Relaxed structures: Cc Cu2GeS3(010) on Fd-3m MgSc2S4(110)

2 cells of Cu2GeS3(010) on 1 of MgSc2S4(110), with [101] along [1-10]; the film is strained by +1.9% and +1.1% in the plane and −1.1% along its normal. The learned potential PET-MAD placed the film on the substrate, for up to three pairs of terminations. DFT then relaxed up to 6 Å on each side of the interface, with the rest of the substrate held and the rest of the film rigid, and the same atoms of each slab alone.

The interface (32 Cu, 16 Ge, 10 Mg, 88 S and 20 Sc atoms), relaxed in r2SCAN+rVV10:
166
Lattice="7.5195 0 0 0 10.6342 0 0 0 56" pbc="T T F"
S 3.776 6.367 7.434
S 3.757 1.553 7.771
Sc 3.76 4.106 7.954
Mg 3.76 7.926 9.264
S 1.801 9.395 9.51
S 5.714 9.401 9.515
Sc 2.06 1.17 9.612
Sc 5.458 1.175 9.612
S 1.918 3.827 9.566
S 5.599 3.829 9.572
Mg -0.001 5.178 9.838
S 0.001 1.29 11.164
Sc 0 9.346 11.277
S 3.757 1.477 11.385
Sc 3.76 4.069 11.464
S 3.759 6.582 11.486
S 7.518 6.778 11.524
Mg 3.76 0 13.274
Mg 0 2.659 13.274
S 1.991 4.066 13.274
S 5.529 4.066 13.274
Sc 1.88 6.646 13.274
Sc 5.64 6.646 13.274
S 1.769 9.226 13.274
S 5.751 9.226 13.274
S 3.76 6.568 15.043
S 0 6.725 15.043
Sc 3.76 3.988 15.154
Sc 0 9.305 15.154
S 0 1.251 15.265
S 3.76 1.408 15.265
Sc 1.88 1.329 17.034
Sc 5.64 1.329 17.034
S 1.991 3.909 17.034
S 5.529 3.909 17.034
Mg 0 5.317 17.034
Mg 3.76 7.976 17.034
S 1.769 9.383 17.034
S 5.751 9.383 17.034
S 0 1.251 18.803
S 3.76 1.408 18.803
Sc 3.76 3.988 18.914
Sc 0 9.305 18.914
S 3.76 6.568 19.025
S 0 6.725 19.025
Mg 3.76 10.546 20.729
Mg 0.001 2.624 20.805
S 1.98 4.075 20.793
S 5.542 4.075 20.792
Sc 1.883 6.677 20.782
Sc 5.637 6.677 20.782
S 1.74 9.227 20.79
S 5.78 9.227 20.79
S 0 6.756 22.549
Sc 3.762 4.029 22.644
S 3.76 6.572 22.553
S 3.763 1.423 22.662
Sc 0 9.345 22.792
S 7.519 1.308 22.886
Mg 0 4.985 24.095
Sc 2.037 1.199 24.445
Sc 5.485 1.2 24.45
S 2.003 3.816 24.531
S 5.517 3.819 24.541
Mg 3.757 8.109 24.503
S 1.75 9.424 24.546
S 5.766 9.422 24.544
S 3.758 1.321 26.273
Sc 3.754 3.936 26.4
S 3.731 6.473 26.354
Ge 7.5 2.15 27.843
S 1.915 8.955 28.136
S 5.571 8.952 28.111
S 1.859 3.587 28.203
S 5.625 3.583 28.23
Ge 3.741 7.678 28.223
Cu 3.733 2.244 28.447
Cu 7.498 8.005 28.611
S 7.499 1.008 29.888
Cu 5.729 10.24 29.943
Cu 1.785 10.275 29.944
Cu 1.884 4.949 30
Cu 5.608 4.983 29.998
S 7.508 6.227 30.016
S 3.731 6.256 29.987
S 3.754 0.79 30.121
Cu 0.02 2.23 31.794
Ge 3.619 2.223 31.791
S 5.604 3.529 31.834
S 1.845 3.585 31.833
Cu 3.774 7.567 31.826
Ge 7.375 7.553 31.8
S 1.833 8.85 31.841
S 5.616 8.91 31.841
S 3.706 0.858 33.681
S 7.496 0.913 33.693
Cu 1.875 4.886 33.695
Ge 5.487 4.875 33.725
S 3.736 6.23 33.693
S 7.465 6.175 33.681
Ge 1.728 10.192 33.725
Cu 5.634 10.203 33.695
Cu 3.73 2.259 35.51
Cu 7.489 2.256 35.538
S 5.604 3.557 35.497
Cu 3.729 7.573 35.538
Cu 7.49 7.576 35.51
S 1.844 8.874 35.497
S 1.843 3.559 35.551
S 5.602 8.876 35.551
Ge 1.724 4.877 37.323
Ge 5.484 10.194 37.323
S 3.732 0.915 37.355
S 7.466 0.855 37.367
Cu 5.632 4.885 37.353
S 3.706 6.172 37.367
S 7.492 6.232 37.355
Cu 1.872 10.202 37.353
Cu 3.754 2.227 39.218
Ge 7.367 2.216 39.248
S 1.826 3.516 39.204
S 5.616 3.572 39.216
Ge 3.607 7.533 39.248
Cu 7.514 7.544 39.218
S 5.585 8.833 39.204
S 1.857 8.889 39.216
S 7.484 0.898 41.02
Cu 1.85 4.917 41.033
S 3.724 6.215 41.02
Cu 5.61 10.234 41.033
S 3.723 0.9 41.074
Cu 5.609 4.914 41.061
S 7.482 6.217 41.074
Cu 1.849 10.232 41.061
Ge 3.604 2.219 42.846
Ge 7.363 7.536 42.846
Cu 7.512 2.226 42.876
S 5.586 3.514 42.89
S 1.853 3.573 42.878
Cu 3.752 7.543 42.876
S 1.826 8.831 42.89
S 5.612 8.89 42.878
S 3.699 0.863 44.732
S 7.497 0.92 44.736
S 3.737 6.237 44.736
S 7.459 6.18 44.732
Cu 1.876 4.889 44.752
Ge 5.487 4.867 44.773
Ge 1.728 10.184 44.773
Cu 5.636 10.206 44.752
S 5.611 3.543 46.537
S 1.851 8.86 46.537
Cu 3.711 2.229 46.603
S 1.824 3.553 46.634
Cu 7.471 7.546 46.603
S 5.584 8.87 46.634
Cu 7.489 2.184 46.654
Cu 3.729 7.501 46.654
Cu 1.838 0.033 47.871
Cu 5.598 5.35 47.871
Ge 1.849 5.3 47.952
Ge 5.609 10.617 47.952
S 3.77 0.964 48.546
S 0.011 6.281 48.546
S 7.442 0.929 48.607
S 3.682 6.246 48.607

The strained slab of Cc Cu2GeS3(010) alone (32 Cu, 16 Ge and 48 S atoms), relaxed in r2SCAN+rVV10:
96
Lattice="7.5195 0 0 0 10.6342 0 0 0 34.56" pbc="T T F"
S 1.831 3.609 6.967
S 5.652 3.633 7.032
S 5.591 8.927 6.968
S 1.892 8.95 7.032
Ge 7.509 2.664 7.646
Ge 3.75 7.981 7.646
Cu 3.734 2.699 7.667
Cu 7.494 8.016 7.667
S 7.477 0.89 8.939
Cu 1.847 4.861 8.894
Cu 5.62 4.913 8.942
S 3.717 6.207 8.939
Cu 1.86 10.23 8.942
Cu 5.608 10.178 8.894
S 3.748 0.903 9.029
S 7.507 6.22 9.029
Cu 0.016 2.237 10.802
Ge 3.615 2.223 10.799
S 5.596 3.525 10.831
S 1.866 3.592 10.826
Ge 7.375 7.54 10.799
Cu 3.776 7.554 10.802
S 1.836 8.842 10.831
S 5.626 8.909 10.826
S 3.72 0.868 12.676
S 7.511 0.923 12.688
Cu 1.889 4.896 12.69
Ge 5.502 4.885 12.72
S 3.751 6.24 12.688
S 7.48 6.185 12.676
Ge 1.742 10.202 12.72
Cu 5.649 10.213 12.69
Cu 3.744 2.268 14.505
Cu 7.503 2.266 14.533
S 1.857 3.568 14.546
S 5.618 3.567 14.492
Cu 3.743 7.583 14.533
Cu 7.504 7.585 14.505
S 1.858 8.884 14.492
S 5.617 8.886 14.546
S 3.747 0.925 16.349
Ge 1.738 4.887 16.318
Cu 5.647 4.894 16.348
S 7.506 6.242 16.349
Cu 1.887 10.211 16.348
Ge 5.498 10.204 16.318
S 7.48 0.865 16.362
S 3.72 6.182 16.362
Cu 3.769 2.237 18.213
Ge 7.381 2.226 18.243
S 1.84 3.526 18.199
S 5.631 3.582 18.211
Ge 3.622 7.543 18.243
Cu 0.009 7.554 18.213
S 5.6 8.843 18.199
S 1.871 8.899 18.211
S 7.498 0.908 20.015
Cu 1.865 4.927 20.028
S 3.738 6.225 20.015
Cu 5.624 10.244 20.028
S 3.737 0.91 20.069
Cu 5.623 4.924 20.056
S 7.497 6.227 20.069
Cu 1.863 10.241 20.056
Ge 3.618 2.228 21.84
Ge 7.378 7.545 21.84
Cu 0.007 2.236 21.87
S 5.6 3.523 21.885
S 1.867 3.583 21.872
Cu 3.767 7.553 21.87
S 1.841 8.841 21.885
S 5.627 8.9 21.872
S 3.713 0.873 23.726
S 7.511 0.93 23.731
Cu 1.89 4.899 23.746
S 3.752 6.247 23.731
S 7.473 6.19 23.726
Cu 5.65 10.216 23.746
Ge 5.502 4.877 23.768
Ge 1.742 10.194 23.768
S 5.625 3.553 25.532
S 1.865 8.87 25.532
Cu 3.725 2.239 25.598
Cu 7.503 2.194 25.649
S 1.838 3.563 25.629
Cu 3.743 7.511 25.649
Cu 7.485 7.556 25.598
S 5.598 8.88 25.629
Cu 1.852 0.042 26.866
Ge 1.864 5.309 26.946
Cu 5.612 5.359 26.866
Ge 5.623 10.627 26.946
S 3.785 0.974 27.541
S 0.025 6.291 27.541
S 7.456 0.939 27.602
S 3.696 6.256 27.602
